Relaxed structures: I4/mmm MoSi2(001) on P63/mmc TiSe(10-10)

9 cells of MoSi2(001) on 4 of TiSe(10-10), with [010] along [2-42-3]; the film is strained by +0.7% and −0.4% in the plane and +0.2% along its normal. The learned potential PET-MAD placed the film on the substrate, for up to three pairs of terminations. DFT then relaxed up to 6 Å on each side of the interface, with the rest of the substrate held and the rest of the film rigid, and the same atoms of each slab alone.

The interface (27 Mo, 32 Se, 54 Si and 32 Ti atoms), relaxed in r2SCAN+rVV10:
145
Lattice="6.8294 6.7532 0 -6.8294 6.7532 0 0 0 36" pbc="T T F"
Se -0.001 1.687 6.554
Se -3.416 8.44 6.554
Se -0.001 8.441 6.554
Se 3.413 8.441 6.554
Ti -1.708 3.178 7.834
Ti 1.706 3.178 7.834
Ti -5.125 6.948 7.836
Ti -1.71 6.948 7.836
Ti 1.705 6.948 7.836
Ti 5.119 6.948 7.836
Ti -1.709 9.931 7.834
Ti 1.706 9.931 7.834
Se -3.416 5.065 8.419
Se -0.001 5.065 8.419
Se 3.414 5.065 8.419
Se -0.001 11.818 8.419
Se 1.703 1.69 9.745
Se -1.712 8.443 9.745
Se 1.703 8.443 9.745
Se 5.118 8.443 9.745
Ti -3.418 3.418 10.541
Ti -0.003 3.418 10.541
Ti 3.412 3.418 10.541
Ti -3.418 6.711 10.538
Ti -0.003 6.711 10.538
Ti 3.411 6.711 10.538
Ti -0.003 10.171 10.541
Ti -0.003 13.464 10.538
Se -5.124 5.067 11.548
Se -1.709 5.067 11.548
Se 1.705 5.067 11.548
Se 5.12 5.067 11.548
Se -0.003 1.57 12.573
Se -0.01 8.267 12.648
Se -3.421 8.5 12.611
Se 3.416 8.488 12.597
Ti 1.509 10.133 13.425
Ti -1.474 3.378 13.544
Ti -1.519 10.145 13.457
Ti 1.489 3.346 13.581
Ti -4.964 6.71 13.628
Ti 4.961 6.744 13.673
Ti 1.889 6.782 13.794
Ti -1.892 6.815 13.873
Se 0.025 11.862 14.449
Se -3.439 4.893 14.496
Se 3.445 4.92 14.546
Se 0.009 5.168 14.546
Se 1.543 1.544 15.604
Se -1.714 1.773 15.618
Se 1.752 8.477 15.817
Se -1.79 8.578 15.877
Ti -3.493 6.617 16.324
Ti 3.635 6.668 16.409
Ti 0.019 3.424 16.488
Ti -0.027 6.743 16.584
Se -1.234 11.93 17.206
Se -1.781 5.017 17.288
Se 1.908 4.983 17.29
Ti 3.587 9.592 17.504
Ti -0.209 0.831 17.555
Ti 0.085 9.62 17.603
Se 1.884 11.55 17.635
Ti -4.239 9.168 17.739
Si -0.187 2.816 19.239
Si -0.215 7.367 19.221
Si 4.215 7.433 19.18
Si -4.925 7.367 19.307
Si 1.944 9.252 19.43
Si -2.446 9.636 19.369
Si -0.51 11.833 19.444
Si -2.507 5.021 19.519
Si 1.959 4.983 19.582
Mo -0.362 0.572 20.53
Mo -2.618 2.788 20.604
Mo -4.882 5.046 20.557
Mo -2.581 7.312 20.585
Mo -0.281 9.553 20.578
Mo 1.973 2.777 20.7
Mo -0.298 5.047 20.707
Mo 4.209 5.074 20.755
Mo 1.983 7.217 20.753
Si -0.319 2.798 21.896
Si -2.625 5.059 21.947
Si -4.868 7.257 21.869
Si -0.322 7.292 21.898
Si 4.253 7.307 21.917
Si -2.593 9.564 21.917
Si 1.988 9.552 21.916
Si -0.3 11.814 21.934
Si 1.946 4.994 22.029
Si -0.317 0.551 23.246
Si -2.584 2.785 23.248
Si -4.875 5.044 23.235
Si -2.588 7.306 23.23
Si 1.956 2.766 23.261
Si -0.326 5.043 23.252
Si 4.247 5.046 23.267
Si 1.958 7.296 23.271
Si -0.314 9.537 23.25
Mo -0.316 2.79 24.547
Mo -2.592 5.041 24.547
Mo 1.961 5.041 24.547
Mo -4.869 7.292 24.547
Mo -0.316 7.292 24.547
Mo 4.237 7.292 24.547
Mo -2.592 9.543 24.547
Mo 1.961 9.543 24.547
Mo -0.316 11.794 24.547
Si -0.315 0.539 25.817
Si -2.592 2.79 25.817
Si 1.961 2.79 25.817
Si -4.868 5.041 25.817
Si -0.315 5.041 25.817
Si 4.237 5.041 25.817
Si -2.592 7.292 25.817
Si 1.961 7.292 25.817
Si -0.315 9.543 25.817
Si -0.314 2.789 27.121
Si -2.591 5.04 27.121
Si 1.962 5.04 27.121
Si -4.867 7.291 27.121
Si -0.314 7.291 27.121
Si 4.239 7.291 27.121
Si -2.591 9.542 27.121
Si 1.962 9.542 27.121
Si -0.314 11.793 27.121
Mo -0.316 0.537 28.377
Mo -2.592 2.788 28.377
Mo 1.961 2.788 28.377
Mo -4.869 5.039 28.377
Mo -0.316 5.04 28.377
Mo 4.237 5.04 28.377
Mo -2.592 7.291 28.377
Mo 1.96 7.291 28.377
Mo -0.316 9.542 28.377
Si -0.313 2.788 29.616
Si -2.59 5.039 29.616
Si 1.963 5.039 29.616
Si -4.866 7.29 29.616
Si -0.313 7.29 29.616
Si 4.24 7.29 29.616
Si -2.59 9.541 29.616
Si 1.963 9.541 29.616
Si -0.313 11.792 29.616

The strained slab of I4/mmm MoSi2(001) alone (27 Mo and 54 Si atoms), relaxed in r2SCAN+rVV10:
81
Lattice="6.8294 6.7532 0 -6.8294 6.7532 0 0 0 24" pbc="T T F"
Si 0.017 2.838 6.933
Si -2.259 5.089 6.932
Si 2.294 5.089 6.932
Si -4.536 7.34 6.932
Si 0.017 7.34 6.933
Si 4.57 7.34 6.932
Si -2.259 9.591 6.932
Si 2.294 9.591 6.932
Si 0.017 11.842 6.932
Mo 0.017 0.587 8.117
Mo -2.259 2.838 8.118
Mo 2.294 2.838 8.117
Mo -4.536 5.089 8.118
Mo 0.017 5.089 8.118
Mo 4.57 5.089 8.118
Mo -2.259 7.34 8.118
Mo 2.294 7.34 8.117
Mo 0.017 9.591 8.117
Si 0.017 2.838 9.408
Si -2.259 5.089 9.408
Si 2.294 5.089 9.408
Si -4.536 7.34 9.408
Si 0.017 7.34 9.408
Si 4.57 7.34 9.408
Si -2.259 9.591 9.408
Si 2.294 9.591 9.408
Si 0.017 11.842 9.408
Si 0.016 0.587 10.703
Si -2.26 2.838 10.703
Si 2.293 2.838 10.703
Si -4.537 5.089 10.703
Si 0.016 5.089 10.703
Si 4.569 5.089 10.703
Si -2.26 7.34 10.703
Si 2.293 7.34 10.703
Si 0.016 9.591 10.703
Mo 0.016 2.838 12.003
Mo -2.26 5.089 12.003
Mo 2.293 5.089 12.003
Mo -4.537 7.34 12.003
Mo 0.016 7.34 12.003
Mo 4.569 7.34 12.003
Mo -2.26 9.591 12.003
Mo 2.293 9.591 12.003
Mo 0.016 11.842 12.003
Si 0.016 0.587 13.274
Si -2.26 2.838 13.274
Si 2.293 2.838 13.274
Si -4.537 5.089 13.274
Si 0.016 5.089 13.274
Si 4.569 5.089 13.274
Si -2.26 7.34 13.274
Si 2.293 7.34 13.274
Si 0.016 9.591 13.274
Si 0.018 2.837 14.577
Si -2.259 5.088 14.577
Si 2.294 5.088 14.577
Si -4.535 7.339 14.577
Si 0.018 7.339 14.577
Si 4.571 7.339 14.577
Si -2.259 9.59 14.577
Si 2.294 9.59 14.577
Si 0.018 11.841 14.577
Mo 0.016 0.586 15.834
Mo -2.261 2.837 15.834
Mo 2.292 2.837 15.834
Mo -4.537 5.088 15.834
Mo 0.016 5.088 15.834
Mo 4.569 5.088 15.834
Mo -2.261 7.339 15.834
Mo 2.292 7.339 15.834
Mo 0.016 9.59 15.834
Si 0.018 2.836 17.073
Si -2.258 5.087 17.073
Si 2.295 5.087 17.073
Si -4.535 7.338 17.073
Si 0.018 7.338 17.073
Si 4.571 7.338 17.073
Si -2.258 9.589 17.073
Si 2.295 9.589 17.073
Si 0.018 11.84 17.073
